Relaxed surfaces of ThCu4Cd (F-43m)

Miller indices refer to the conventional cell with roughly a = 7.3 Å. A slab's termination, or an adsorbate's site, needn't be the most stable one. Unless it was free, the lattice is the bulk crystal's, which may come from another functional.

A (111) slab (8 Cd, 32 Cu and 8 Th atoms), relaxed in r2SCAN with the first 22 atoms held:
48
Lattice="5.159 0 0 0 8.9357 0 0 0 32.4694" pbc="T T F"
Cu 2.58 1.489 12.526
Cu 0 5.957 12.526
Th 0 2.979 13.075
Th 2.58 7.446 13.075
Cu 1.271 0.734 14.663
Cu 3.888 0.734 14.663
Cu 2.58 3 14.663
Cu 1.309 5.202 14.663
Cu 3.85 5.202 14.663
Cu 0 7.468 14.663
Cd 0 2.979 16.235
Cd 2.58 7.446 16.235
Cu 0 0 16.738
Cu 2.58 4.468 16.738
Th 2.58 1.489 17.288
Th 0 5.957 17.288
Cu 0 1.511 18.875
Cu 1.271 3.712 18.875
Cu 3.888 3.712 18.875
Cu 2.58 5.979 18.875
Cu 1.309 8.18 18.875
Cu 3.85 8.18 18.875
Cd 2.58 1.503 7.943
Cu 0 2.764 8.438
Cu 2.58 7.564 8.535
Th 2.58 4.554 8.742
Th 0 8.764 8.746
Cu 0 4.498 10.367
Cu 2.58 0.04 10.527
Cu 1.308 2.239 10.462
Cu 3.851 2.239 10.462
Cu 1.264 6.647 10.463
Cu 3.895 6.647 10.463
Cd 2.58 4.459 11.937
Cd 0 0.007 11.964
Cd 2.58 1.516 20.421
Cd 0 5.936 20.416
Cu 0 2.983 20.935
Cu 2.58 7.446 20.929
Th 0 8.931 21.511
Th 2.58 4.478 21.593
Cu 1.288 2.184 23.047
Cu 3.871 2.184 23.047
Cu 0 4.491 23
Cu 1.269 6.741 23.07
Cu 3.89 6.741 23.07
Cu 2.58 0.002 23.157
Cd 0 0.015 24.503

A (111) slab (4 Cd, 16 Cu and 4 Th atoms), relaxed in r2SCAN with the first 8 atoms held:
24
Lattice="5.159 0 0 -2.5795 4.4679 0 0 0 30.882" pbc="T T F"
Cd 0 0 13.594
Cu 2.58 1.489 14.098
Th 0 2.979 14.647
Cu 1.271 0.734 16.235
Cu 3.888 0.734 16.235
Cu 2.58 3 16.235
Cd 0 2.979 17.807
Cu 0 0 18.31
Cu 0 1.469 7.955
Cu -1.308 3.734 7.955
Cu 1.308 3.734 7.955
Cd 2.58 1.489 8.757
Cu 0 2.979 9.936
Th 0 0 10.404
Cu 2.58 0.025 12.028
Cu 1.312 2.221 12.028
Cu 3.847 2.221 12.028
Th 2.58 1.489 18.885
Cu 0 1.494 20.474
Cu -1.285 3.721 20.474
Cu 1.285 3.721 20.474
Cd 2.58 1.489 22.079
Cu 0 2.979 22.513
Th 0 0 23.057

A (311) slab (5 Cd, 20 Cu and 5 Th atoms), relaxed in r2SCAN with the first 11 atoms held:
30
Lattice="5.159 0 0 -2.5795 8.5553 0 0 0 25.7982" pbc="T T F"
Cu 1.309 2.716 11.126
Cu 3.85 2.716 11.126
Cu 0 6.988 11.094
Cd 2.58 5.444 11.389
Cu 2.58 0.801 12.21
Th 0 4.667 13.039
Cu 2.58 3.1 13.293
Cu -1.309 7.383 13.326
Cu 1.309 7.383 13.326
Cd 0 1.556 13.589
Cu 2.58 5.467 14.409
Cu 2.58 8.509 8.059
Th 2.58 3.853 8.676
Cd 2.58 0.54 8.752
Cu 0 2.287 8.937
Cu -1.29 6.546 8.98
Cu 1.29 6.546 8.98
Cu 0 4.636 9.917
Th 0 0.036 10.765
Th 2.58 0.778 15.267
Cu 1.286 3.492 15.521
Cu 3.873 3.492 15.521
Cu 2.58 7.693 15.483
Cd 0 6.175 15.857
Cu 0 1.52 16.697
Th 2.58 5.355 17.504
Cu 0 3.756 17.594
Cu -1.251 8.145 17.562
Cu 1.251 8.145 17.562
Cd 2.58 2.141 18.085

A (110) slab (5 Cd, 20 Cu and 5 Th atoms), relaxed in r2SCAN:
30
Lattice="5.159 0 0 0 7.296 0 0 0 28.5556" pbc="T T F"
Cu 0 2.949 8.175
Cd 0 5.729 8.712
Th 2.58 3.728 9.113
Cu 1.292 0.948 9.179
Cu 3.867 0.948 9.179
Cu 2.58 6.359 10.274
Cu 0 2.7 10.568
Th 0 7.162 11.607
Cd 2.58 1.767 11.691
Cu 1.291 4.493 11.695
Cu 3.868 4.493 11.695
Cu 0 2.675 13.005
Cu 2.58 6.349 12.995
Cu 1.299 0.822 14.278
Cu 3.86 0.822 14.278
Th 2.58 3.581 14.278
Cd 0 5.444 14.278
Cu 0 2.675 15.55
Cu 2.58 6.349 15.561
Cd 2.58 1.767 16.864
Cu 1.291 4.493 16.86
Cu 3.868 4.493 16.86
Th 0 7.162 16.948
Cu 0 2.7 17.988
Cu 2.58 6.359 18.281
Cu 1.292 0.948 19.376
Cu 3.867 0.948 19.376
Th 2.58 3.728 19.443
Cd 0 5.729 19.843
Cu 0 2.949 20.381

A (100) slab (8 Cd, 32 Cu and 8 Th atoms), relaxed in r2SCAN with the first 20 atoms held:
48
Lattice="5.159 0 0 0 10.3181 0 0 0 30.212" pbc="T T F"
Cd 2.58 0 12.383
Cd 2.58 5.159 12.383
Cu 0 1.271 13.309
Cu 0 3.888 13.309
Cu 0 6.43 13.309
Cu 0 9.047 13.309
Th 2.58 2.58 14.207
Th 2.58 7.739 14.207
Cu 1.271 0 15.106
Cu 3.888 0 15.106
Cu 1.271 5.159 15.106
Cu 3.888 5.159 15.106
Cd 0 2.58 16.031
Cd 0 7.739 16.031
Cu 2.58 1.309 16.957
Cu 2.58 3.85 16.957
Cu 2.58 6.468 16.957
Cu 2.58 9.009 16.957
Th 0 0 17.855
Th 0 5.159 17.855
Cu 1.269 5.159 8.062
Cu 3.89 5.159 8.062
Cd 0 2.719 8.608
Cd 0 7.6 8.608
Cu 2.58 3.735 9.605
Cu 2.58 6.583 9.605
Cu 2.58 1.275 9.698
Cu 2.58 9.043 9.698
Th 0 0 10.473
Th 0 5.159 10.551
Cu 1.314 2.573 11.478
Cu 3.845 2.573 11.478
Cu 1.314 7.745 11.478
Cu 3.845 7.745 11.478
Cu 1.328 2.581 18.77
Cu 3.831 2.581 18.77
Cu 1.328 7.737 18.77
Cu 3.831 7.737 18.77
Cd 2.58 0 19.632
Cd 2.58 5.159 19.736
Cu 0 1.396 20.624
Cu 0 3.918 20.565
Cu 0 6.401 20.565
Cu 0 8.922 20.624
Th 2.58 2.525 21.538
Th 2.58 7.793 21.538
Cu 1.299 0 22.173
Cu 3.86 0 22.173

A (331) slab (7 Cd, 28 Cu and 7 Th atoms), relaxed in r2SCAN with the first 16 atoms held:
42
Lattice="5.159 0 0 2.5795 11.2439 0 0 0 27.1429" pbc="T T F"
Cu 2.58 0.009 11.764
Cu 3.888 5.609 11.788
Cu 6.43 5.609 11.788
Cd 2.58 2.959 12.413
Cu 2.58 7.711 12.638
Th 5.159 1.184 12.831
Cu 5.159 4.151 13.438
Cu 3.85 9.751 13.462
Cu 6.468 9.751 13.462
Cd 5.159 7.101 14.087
Cu 2.58 0.609 14.311
Th 2.58 5.326 14.505
Cu 1.309 2.65 15.136
Cu 3.85 2.65 15.136
Cu 2.58 8.294 15.111
Cd 0 0 15.761
Th 5.159 0.132 7.956
Cu 5.158 3.042 8.633
Cu 3.851 8.71 8.596
Cu 6.467 8.71 8.596
Cd 5.158 6.034 8.821
Cu 5.159 10.762 9.261
Th 2.579 4.124 9.385
Cu 2.579 7.023 9.973
Cu 1.32 1.49 10.134
Cu 3.839 1.49 10.134
Cd 2.58 10.058 10.796
Cu 5.159 3.592 11.034
Th 5.159 8.209 11.122
Cu 5.159 4.781 15.933
Th 5.159 9.458 16.2
Cu 2.579 1.186 16.679
Cu 3.829 6.836 16.816
Cu 6.489 6.837 16.816
Cu 2.58 8.89 17.705
Th 5.159 2.464 17.832
Cd 2.58 4.539 17.989
Cu 5.159 5.441 18.255
Cu 3.864 10.938 18.395
Cu 6.455 10.939 18.395
Cu 2.58 1.82 18.984
Cd 5.16 8.26 18.978

A (211) slab (7 Cd, 28 Cu and 7 Th atoms), relaxed in r2SCAN with the first 18 atoms held:
42
Lattice="5.159 0 0 0 12.637 0 0 0 25.3332" pbc="T T F"
Cu 2.58 0.55 10.81
Cd 2.58 5.265 10.81
Cu 0 6.837 10.789
Th 2.58 8.425 10.81
Cu 1.271 11.05 11.566
Cu 3.888 11.05 11.566
Cd 0 1.053 12.3
Cu 2.58 2.625 12.278
Th 0 4.212 12.3
Cu 0 8.974 12.3
Cu 1.309 6.837 13.055
Cu 3.85 6.837 13.055
Th 2.58 0 13.789
Cu 2.58 4.762 13.789
Cd 2.58 9.478 13.789
Cu 0 11.05 13.767
Cu 1.271 2.625 14.545
Cu 3.888 2.625 14.545
Th 2.58 4.278 7.848
Cd 2.58 1.134 7.873
Cu 0 2.578 7.99
Cu 2.58 8.916 8.138
Cu 1.291 6.816 8.634
Cu 3.868 6.816 8.634
Cd 0 9.321 8.979
Cu 0 4.781 9.248
Cu 2.58 11.103 9.282
Th 0 12.576 9.254
Cu 1.318 2.662 10.097
Cu 3.841 2.662 10.097
Cu 2.58 6.758 15.199
Cd 0 5.192 15.327
Th 0 8.436 15.311
Cu 0 0.449 15.359
Cu 1.333 11.047 15.999
Cu 3.826 11.047 15.999
Cu 0 2.517 16.635
Cu 2.58 8.92 16.675
Cd 2.58 0.849 16.8
Th 2.58 4.101 16.844
Cu 1.269 6.82 17.302
Cu 3.89 6.82 17.302

A (210) slab (7 Cd, 28 Cu and 7 Th atoms), relaxed in r2SCAN with the first 16 atoms held:
42
Lattice="7.296 0 0 -3.648 8.1572 0 0 0 27.064" pbc="T T F"
Cd 1.824 0.816 11.487
Cu 0.899 3.665 11.877
Cu 2.749 7.731 11.901
Th 0 6.526 12.302
Cu 4.547 1.23 12.728
Cu 2.749 5.32 12.704
Cd -1.824 4.079 13.118
Cu 2.749 2.837 13.532
Cu -2.749 6.928 13.508
Th 0 1.631 13.934
Cu 2.749 0.426 14.336
Cu 0.899 4.492 14.36
Cd 1.824 7.341 14.75
Cu 4.547 2.033 15.139
Cu -0.899 6.1 15.163
Th 3.648 4.894 15.565
Cu 2.83 3.611 8.076
Cd 5.54 2.882 8.204
Cu 2.715 1.253 8.825
Cu 4.422 5.389 8.802
Th 7.232 0.073 9.042
Cu 0.811 2.876 9.414
Cd 1.557 5.663 9.516
Cu -0.986 6.994 9.522
Cu 4.576 0.328 10.211
Cu -0.888 4.543 10.259
Th 3.616 3.318 10.649
Cu -0.914 2.053 11.067
Cu 4.518 6.184 11.139
Cu -0.888 3.664 15.944
Cu -2.755 7.698 15.932
Cd 1.859 2.391 16.396
Cu 0.871 5.242 16.668
Cu 6.267 1.169 16.798
Th -0.012 8.133 17.373
Cu 4.56 2.937 17.55
Cu 2.688 6.886 17.641
Cu 0.792 0.355 18.175
Cu 2.683 4.41 18.249
Cd -2.078 5.776 18.379
Th -0.115 3.132 18.721
Cu 0.681 5.822 18.971

A (111) slab (4 Cd, 16 Cu and 4 Th atoms), relaxed in RPBE with the first 12 atoms held:
24
Lattice="5.2622 0 0 0 9.1144 0 0 0 24.2132" pbc="T T F"
Cu 2.631 0.018 10.502
Cu 1.331 2.27 10.502
Cu 3.931 2.27 10.502
Cu 0 4.575 10.502
Cu 1.3 6.827 10.502
Cu 3.962 6.827 10.502
Cd 0 0 12.107
Cd 2.631 4.557 12.107
Cu 2.631 1.519 12.625
Cu 0 6.076 12.625
Th 0 3.038 13.181
Th 2.631 7.595 13.181
Cd 2.631 1.554 7.797
Cu 0 2.86 8.421
Cu 2.631 7.69 8.46
Th 0 9.01 8.828
Th 2.631 4.625 8.862
Cu 0 7.613 14.704
Cu 1.296 0.77 14.769
Cu 3.966 0.77 14.769
Cu 2.631 3.04 14.843
Cu 1.324 5.285 14.757
Cu 3.938 5.285 14.757
Cd 0 3.047 16.258

A (111) slab (4 Cd, 16 Cu and 4 Th atoms), relaxed in RPBE with the first 15 atoms held:
24
Lattice="5.2622 0 0 0 9.1144 0 0 0 24.2132" pbc="T T F"
Cd 2.631 1.554 6.547
Cu 0 2.86 7.171
Cu 2.631 7.69 7.21
Th 2.631 4.625 7.612
Th 0 9.01 7.578
Cu 2.631 0.018 9.252
Cu 1.331 2.27 9.252
Cu 3.931 2.27 9.252
Cu 0 4.575 9.252
Cu 1.3 6.827 9.252
Cu 3.962 6.827 9.252
Cd 0 0 10.857
Cd 2.631 4.557 10.857
Cu 2.631 1.519 11.375
Cu 0 6.076 11.375
Th 0 3.035 11.981
Th 2.631 7.604 12.042
Cu 1.321 5.283 13.542
Cu 3.941 5.283 13.542
Cu 0 7.612 13.496
Cu 1.296 0.775 13.561
Cu 3.966 0.775 13.561
Cu 2.631 3.039 13.625
Cd 0 3.048 15.055

A (111) slab with C added as an adsorbate (1 C, 4 Cd, 16 Cu and 4 Th atoms), relaxed in RPBE with the first 13 atoms held:
25
Lattice="5.2622 0 0 0 9.1144 0 0 0 24.2132" pbc="T T F"
Cd 0 3.047 6.705
Cu 2.631 3.04 8.12
Cu 1.296 0.77 8.194
Cu 3.966 0.77 8.194
Cu 1.324 5.285 8.206
Cu 3.938 5.285 8.206
Cu 0 7.613 8.259
Th 0 3.038 9.782
Th 2.631 7.595 9.782
Cu 2.631 1.519 10.338
Cu 0 6.076 10.338
Cd 0 0 10.857
Cd 2.631 4.557 10.857
Cu 3.933 6.859 12.275
Cu 2.617 0.017 12.397
Cu 1.329 2.234 12.429
Cu 3.939 2.321 12.438
Cu 1.368 6.746 12.478
Cu 0.165 4.519 12.59
C 5.098 6.17 13.94
Th 5.208 8.65 14.233
Th 3.086 4.964 14.323
Cu 0.018 2.657 14.539
Cu 2.573 7.825 14.552
Cd 2.603 1.645 14.988

A (111) slab with C added as an adsorbate (1 C, 4 Cd, 16 Cu and 4 Th atoms), relaxed in RPBE with the first 13 atoms held:
25
Lattice="5.2622 0 0 0 9.1144 0 0 0 24.2132" pbc="T T F"
Cd 0 3.047 6.705
Cu 2.631 3.04 8.12
Cu 1.296 0.77 8.194
Cu 3.966 0.77 8.194
Cu 1.324 5.285 8.206
Cu 3.938 5.285 8.206
Cu 0 7.613 8.259
Th 0 3.038 9.782
Th 2.631 7.595 9.782
Cu 2.631 1.519 10.338
Cu 0 6.076 10.338
Cd 0 0 10.857
Cd 2.631 4.557 10.857
Cu 2.631 0.019 12.39
Cu 1.33 2.293 12.429
Cu 3.933 2.293 12.429
Cu 1.34 6.802 12.359
Cu 3.922 6.802 12.359
Cu 0 4.53 12.648
C 0 6.123 13.967
Th 2.631 4.973 14.27
Th 0 8.582 14.274
Cu 0 2.678 14.534
Cu 2.631 7.834 14.534
Cd 2.631 1.654 14.962

A (111) slab with C added as an adsorbate (1 C, 4 Cd, 16 Cu and 4 Th atoms), relaxed in RPBE with the first 13 atoms held:
25
Lattice="5.2622 0 0 0 9.1144 0 0 0 24.2132" pbc="T T F"
Cd 0 3.047 6.705
Cu 2.631 3.04 8.12
Cu 1.296 0.77 8.194
Cu 3.966 0.77 8.194
Cu 1.324 5.285 8.206
Cu 3.938 5.285 8.206
Cu 0 7.613 8.259
Th 0 3.038 9.782
Th 2.631 7.595 9.782
Cu 2.631 1.519 10.338
Cu 0 6.076 10.338
Cd 0 0 10.857
Cd 2.631 4.557 10.857
Cu 1.35 2.272 12.358
Cu 3.921 2.259 12.41
Cu 2.461 9.093 12.363
Cu 0.101 4.605 12.472
Cu 1.228 6.818 12.486
Cu 3.89 6.771 12.507
Th 4.834 0.078 14.195
Th 2.873 4.377 14.234
Cu 0.339 3.032 14.468
Cu 2.346 7.701 14.522
C 3.813 2.24 14.601
Cd 2.097 1.237 15.655

A (111) slab (4 Cd, 16 Cu and 4 Th atoms), relaxed in RPBE with the first 13 atoms held:
24
Lattice="5.2622 0 0 0 9.1144 0 0 0 24.2132" pbc="T T F"
Cd 0 3.047 6.705
Cu 2.631 3.04 8.12
Cu 1.296 0.77 8.194
Cu 3.966 0.77 8.194
Cu 1.324 5.285 8.206
Cu 3.938 5.285 8.206
Cu 0 7.613 8.259
Th 0 3.038 9.782
Th 2.631 7.595 9.782
Cu 2.631 1.519 10.338
Cu 0 6.076 10.338
Cd 0 0 10.857
Cd 2.631 4.557 10.857
Cu 2.629 0.026 12.391
Cu 1.332 2.28 12.454
Cu 3.926 2.28 12.455
Cu 5.26 4.58 12.541
Cu 1.294 6.78 12.466
Cu 3.966 6.779 12.466
Th 2.628 4.598 14.118
Th 5.258 9.003 14.111
Cu 2.631 7.698 14.461
Cu 5.26 2.839 14.555
Cd 2.623 1.523 15.169

A (311) slab (4 Cd, 16 Cu and 4 Th atoms), relaxed in RPBE with the first 13 atoms held:
24
Lattice="5.2622 0 0 -2.6311 8.7264 0 0 0 23.7571" pbc="T T F"
Cu 2.631 8.718 6.856
Th 2.632 3.934 7.494
Cd 2.629 0.608 7.589
Cu 0.002 2.362 7.726
Cu -1.326 6.689 7.743
Cu 1.327 6.689 7.743
Cu 0 4.778 8.804
Th 0 0 9.649
Cu 1.331 2.772 9.939
Cu 3.931 2.772 9.939
Cu 0 7.13 9.913
Cd 2.631 5.553 10.209
Cu 2.631 0.812 11.048
Th 0 4.749 11.958
Cu 2.632 3.083 12.166
Cu -1.323 7.517 12.189
Cu 1.324 7.517 12.188
Cd 0.001 1.535 12.522
Cu 2.632 5.497 13.37
Th 2.632 0.666 14.174
Cu 1.282 3.506 14.312
Cu 3.982 3.505 14.313
Cu 2.63 7.795 14.345
Cd 0.004 6.138 14.872

A (311) slab (4 Cd, 16 Cu and 4 Th atoms), relaxed in RPBE with the first 13 atoms held:
24
Lattice="5.2622 0 0 -2.6311 8.7264 0 0 0 23.7571" pbc="T T F"
Cd 0.007 6.177 6.452
Cu 2.63 7.835 6.925
Cu 1.274 3.546 6.973
Cu 3.989 3.545 6.973
Th 2.631 0.716 7.114
Cu 2.631 5.532 7.902
Cd 0 1.587 8.804
Cu 2.631 3.164 9.101
Cu -1.331 7.532 9.074
Cu 1.331 7.532 9.074
Th 0 4.76 9.365
Cu 2.631 0.812 10.209
Cd 2.631 5.553 11.048
Cu 1.347 2.793 11.335
Cu 3.915 2.794 11.334
Cu -0.001 7.131 11.339
Th -0.001 0.056 11.705
Cu 0 4.729 12.568
Cu -1.323 6.689 13.523
Cu 1.323 6.688 13.523
Cu 0.003 2.355 13.6
Cd 2.63 0.593 13.778
Th 2.633 3.933 13.795
Cu 2.63 8.694 14.475

A (311) slab with C added as an adsorbate (1 C, 4 Cd, 16 Cu and 4 Th atoms), relaxed in RPBE with the first 13 atoms held:
25
Lattice="5.2622 0 0 -2.6311 8.7264 0 0 0 23.7571" pbc="T T F"
Cu 2.631 8.718 6.856
Th 2.632 3.934 7.494
Cd 2.629 0.608 7.589
Cu 0.002 2.362 7.726
Cu -1.326 6.689 7.743
Cu 1.327 6.689 7.743
Cu 0 4.778 8.804
Th 0 0 9.649
Cu 1.331 2.772 9.939
Cu 3.931 2.772 9.939
Cu 0 7.13 9.913
Cd 2.631 5.553 10.209
Cu 2.631 0.812 11.048
Th -0.016 4.821 11.959
Cu 2.613 3.196 12.17
Cu -1.316 7.543 12.187
Cu 1.341 7.55 12.229
Cd 0.063 1.568 12.326
Cu 2.542 5.587 13.532
Th 2.809 0.93 14.302
Cu 2.73 8.104 14.333
Cu 1.153 3.381 14.41
Cu 3.927 3.63 14.424
C -0.188 1.864 14.679
Cd -0.076 6.249 14.802

A (311) slab with C added as an adsorbate (1 C, 4 Cd, 16 Cu and 4 Th atoms), relaxed in RPBE with the first 13 atoms held:
25
Lattice="5.2622 0 0 -2.6311 8.7264 0 0 0 23.7571" pbc="T T F"
Cu 2.631 8.718 6.856
Th 2.632 3.934 7.494
Cd 2.629 0.608 7.589
Cu 0.002 2.362 7.726
Cu -1.326 6.689 7.743
Cu 1.327 6.689 7.743
Cu 0 4.778 8.804
Th 0 0 9.649
Cu 1.331 2.772 9.939
Cu 3.931 2.772 9.939
Cu 0 7.13 9.913
Cd 2.631 5.553 10.209
Cu 2.631 0.812 11.048
Th -0.034 4.784 12.001
Cu -1.29 7.556 12.149
Cu 2.595 3.183 12.199
Cu 1.304 7.64 12.201
Cd 0.116 1.551 12.351
Cu 2.516 5.761 13.284
Cu -2.418 8.05 14.345
Th 2.891 0.981 14.371
Cu 3.558 3.949 14.459
Cu 0.691 3.185 14.57
C 0.112 1.312 14.746
Cd 0.039 6.218 14.819

A (110) slab with C added as an adsorbate (1 C, 3 Cd, 12 Cu and 3 Th atoms), relaxed in RPBE with the first 11 atoms held:
19
Lattice="5.2622 0 0 0 7.4419 0 0 0 23.5442" pbc="T T F"
Cu 0 2.952 6.843
Cd 0 5.785 7.535
Th 2.631 3.728 7.895
Cu 1.32 0.929 7.992
Cu 3.942 0.929 7.992
Cu 2.631 6.432 9.079
Cu 0 2.743 9.298
Cd 2.631 1.775 10.522
Cu 1.339 4.561 10.522
Cu 3.923 4.561 10.522
Th 0 7.225 10.522
Cu 5.132 2.8 11.72
Cu 2.688 6.379 11.838
Cu 4.013 0.971 13.131
Cu 1.475 0.557 13.157
Th 2.247 3.647 13.243
C 0.361 2.081 13.524
Cd 4.897 5.861 13.642
Cu 4.791 3.388 14.643

A (110) slab with C added as an adsorbate (1 C, 3 Cd, 12 Cu and 3 Th atoms), relaxed in RPBE with the first 11 atoms held:
19
Lattice="5.2622 0 0 0 7.4419 0 0 0 23.5442" pbc="T T F"
Cu 0 2.952 6.843
Cd 0 5.785 7.535
Th 2.631 3.728 7.895
Cu 1.32 0.929 7.992
Cu 3.942 0.929 7.992
Cu 2.631 6.432 9.079
Cu 0 2.743 9.298
Cd 2.631 1.775 10.522
Cu 1.339 4.561 10.522
Cu 3.923 4.561 10.522
Th 0 7.225 10.522
Cu 0 2.824 11.738
Cu 2.631 6.357 11.946
Cu 1.356 0.808 13.075
Cu 3.906 0.808 13.075
Th 2.631 3.59 13.233
C 0 2.128 13.578
Cd 0 5.88 13.554
Cu 0 3.577 14.802

A (110) slab (3 Cd, 12 Cu and 3 Th atoms), relaxed in RPBE with the first 11 atoms held:
18
Lattice="5.2622 0 0 0 7.4419 0 0 0 23.5442" pbc="T T F"
Cu 0 2.952 6.843
Cd 0 5.785 7.535
Th 2.631 3.728 7.895
Cu 1.32 0.929 7.992
Cu 3.942 0.929 7.992
Cu 2.631 6.432 9.079
Cu 0 2.743 9.298
Cd 2.631 1.775 10.522
Cu 1.339 4.561 10.522
Cu 3.923 4.561 10.522
Th 0 7.225 10.522
Cu 0.001 2.751 11.752
Cu 2.632 6.429 11.967
Cu 1.32 0.927 13.052
Cu 3.945 0.926 13.053
Th 2.634 3.723 13.159
Cd 0.001 5.774 13.485
Cu 0.006 2.943 14.204
